Relaxed surfaces of AgZn2GaO4 (I-42m)

Miller indices refer to the conventional cell with roughly a = 4.9 Å, c = 8.8 Å. A slab's termination, or an adsorbate's site, needn't be the most stable one. Unless it was free, the lattice is the bulk crystal's, which may come from another functional.

A (101) slab (6 Ag, 6 Ga, 24 O and 12 Zn atoms), relaxed in r2SCAN:
48
Lattice="4.8402 0 0 0 9.8581 0 0 0 27.0499" pbc="T T F"
Ag 0.271 0.721 7.574
O 3.942 2.778 7.824
O 1.068 8.517 8.018
Zn 0.181 6.93 8.538
Zn 2.565 1.949 8.767
O 0.99 5.213 8.801
Ga 4.838 3.704 9.125
O 3.452 0.278 9.236
Ga 2.338 8.695 9.33
O 3.292 7.102 9.44
O 1.014 2.253 9.801
Zn 2.371 5.504 10.179
Zn 0.026 0.629 10.561
O 3.819 4.235 10.612
O 1.407 9.131 10.906
Ag 4.753 7.412 11.26
Ag 2.468 2.648 11.619
O 1.381 5.729 11.917
O 3.82 0.886 12.226
Zn 4.824 4.37 12.346
Zn 2.429 9.372 12.56
O 3.453 7.763 13.122
O 0.977 2.927 13.333
Ga 2.408 6.253 13.365
Ga 4.828 1.405 13.685
O 3.397 4.73 13.717
O 1.033 9.752 13.927
Zn 0.009 8.144 14.49
Zn 2.403 3.287 14.704
O 1.399 6.771 14.824
O 3.801 1.929 15.133
Ag 0.048 5.01 15.431
Ag 2.333 0.246 15.789
O 3.827 8.384 16.144
O 1.399 3.423 16.438
Zn 2.446 7.028 16.489
Zn 4.791 2.154 16.871
O 3.434 5.405 17.249
O 0.872 0.556 17.61
Ga 4.758 8.821 17.72
O 1.032 7.38 17.814
Ga 2.418 3.954 17.925
O 3.41 2.444 18.248
Zn 0.145 5.709 18.283
Zn 2.601 0.728 18.512
O 3.488 8.999 19.032
O 1.522 4.88 19.226
Ag 2.691 6.936 19.476

A (101) slab (3 Ag, 3 Ga, 12 O and 6 Zn atoms), relaxed in r2SCAN with the first 8 atoms held:
24
Lattice="4.8402 0 0 -2.4201 4.929 0 0 0 26.3977" pbc="T T F"
Ag 2.42 2.553 11.417
O 3.828 0.842 12.069
Zn 0 4.423 12.471
O 1.012 2.881 13.218
Ga 0 1.364 13.525
O -1.408 4.777 13.832
Zn 2.42 3.235 14.579
O 3.828 1.887 14.981
Ag 0.477 0.436 7.477
O -1.134 3.298 7.831
Zn 2.63 1.955 8.594
O 3.527 0.271 8.942
Ga 0.012 3.732 9.211
O 0.948 2.14 9.494
Zn 0.023 0.598 10.448
O -0.956 4.219 10.719
Ag 2.351 0.249 15.733
O 1.394 3.469 16.199
Zn -0.026 2.224 16.775
O 0.87 0.596 17.462
Ga 2.307 3.966 17.807
O 3.368 2.499 18.016
Zn 2.541 0.857 18.455
O 0.996 4.277 18.991

A (110) slab (4 Ag, 4 Ga, 16 O and 8 Zn atoms), relaxed in r2SCAN with the first 16 atoms held:
32
Lattice="5.4911 0 0 -1.2246 5.3528 0 0 0 26.6591" pbc="T T F"
O 4.576 0.729 10.623
Zn 2.746 0 10.903
Zn -0.612 2.676 10.903
O 1.218 3.406 11.183
Ag 0 0 12.614
O 2.156 0.828 12.614
Ga 2.133 2.676 12.614
O 3.94 3.066 12.614
O 1.218 3.406 14.045
Zn 2.746 0 14.325
Zn -0.612 2.676 14.325
O 4.576 0.729 14.605
Ga 0 0 16.037
O 1.807 0.39 16.037
Ag 2.133 2.676 16.037
O 4.29 3.504 16.037
O 0.964 3.608 7.047
O 4.559 0.743 7.731
Zn -0.415 2.581 7.708
Zn 1.658 5.181 7.708
Ag 2.023 2.764 8.952
Ga 5.488 0.003 9.185
O 1.779 0.484 9.237
O 4.191 3.511 9.237
O 4.596 0.714 17.485
Zn -0.603 2.641 17.743
Zn 1.557 5.352 17.743
O 1.153 3.458 18.103
Ga 2.302 2.542 19.145
O 2.072 0.818 19.374
O 3.931 3.15 19.374
Ag -1.066 5.226 19.591

A (102) slab (7 Ag, 7 Ga, 28 O and 14 Zn atoms), relaxed in r2SCAN:
56
Lattice="4.8402 0 0 0 12.9408 0 0 0 24.4441" pbc="T T F"
O 0.453 4.733 6.919
Ag 0.725 12.932 7.247
O 1.544 1.914 7.36
O 1.026 7.767 7.601
O 1.219 10.9 7.569
Zn 0.094 3.017 7.651
Ga 0.103 6.243 7.714
Zn 0.137 9.442 7.862
Ag 2.204 4.546 8.609
O 3.342 9.462 8.831
Ga 2.422 11.096 8.946
Zn 2.464 1.324 8.964
O 3.708 6.328 9.045
Zn 2.377 7.786 9.071
O 3.503 12.577 9.066
O 3.741 2.861 9.168
O 1.025 1.288 10.429
Zn 0.004 12.534 10.506
O 1.459 11.151 10.553
Ga 0.013 2.811 10.658
O 1.054 4.354 10.739
Zn 4.795 5.996 10.726
O 1.298 7.458 10.697
Ag 0.024 9.435 10.687
O 3.369 5.979 12.077
Ag 2.465 1.039 12.222
O 3.876 2.892 12.222
Zn 2.408 4.22 12.192
Ga 2.345 7.51 12.222
O 3.876 12.127 12.222
Zn 2.408 10.799 12.252
O 3.369 9.04 12.367
O 1.298 7.561 13.747
Zn 4.795 9.024 13.718
O 1.054 10.665 13.705
Ag 0.024 5.585 13.757
Ga 0.013 12.209 13.786
Zn 0.004 2.486 13.938
O 1.459 3.869 13.891
O 1.025 0.79 14.015
O 3.741 12.159 15.276
O 3.503 2.443 15.378
Zn 2.377 7.234 15.373
O 3.708 8.691 15.399
Zn 2.464 0.755 15.48
Ga 2.422 3.924 15.498
O 3.342 5.558 15.613
Ag 2.204 10.473 15.835
Zn 0.137 5.577 16.582
Ga 0.103 8.776 16.731
O 1.026 7.252 16.843
Zn 0.094 12.003 16.793
O 1.219 4.119 16.875
O 1.544 0.164 17.084
Ag 0.725 2.087 17.197
O 0.453 10.286 17.525

A (112) slab (4 Ag, 4 Ga, 16 O and 8 Zn atoms), relaxed in r2SCAN with the first 12 atoms held:
32
Lattice="5.4911 0 0 0 6.8451 0 0 0 25.0071" pbc="T T F"
Ag 1.225 0 11.725
Zn 3.97 1.711 11.725
Ga 1.225 3.423 11.725
Zn 3.97 5.134 11.725
O 4.909 3.423 12.115
O 2.14 1.991 12.454
O 2.14 4.854 12.454
O 4.559 0 12.553
Ga 4.583 0 14.401
Zn 1.837 1.711 14.401
Ag 4.583 3.423 14.401
Zn 1.837 5.134 14.401
O 5.353 0 7.908
Ga 3.893 0 9.017
Zn 0.785 1.484 9.063
Zn 0.785 5.361 9.063
O 2.094 0 9.346
Ag 3.466 3.423 9.276
O 1.254 3.423 9.763
O 4.48 1.532 9.904
O 4.48 5.313 9.904
O 2.778 0 14.799
O 0.026 1.416 15.14
O 0.026 5.429 15.14
O 2.378 3.423 15.201
Zn 5.027 2.009 16.895
Zn 5.027 4.836 16.895
Ga 2.349 3.423 17.082
Ag 3.039 0 17.576
O 0.606 3.423 17.574
O 3.322 2.002 17.654
O 3.322 4.843 17.654
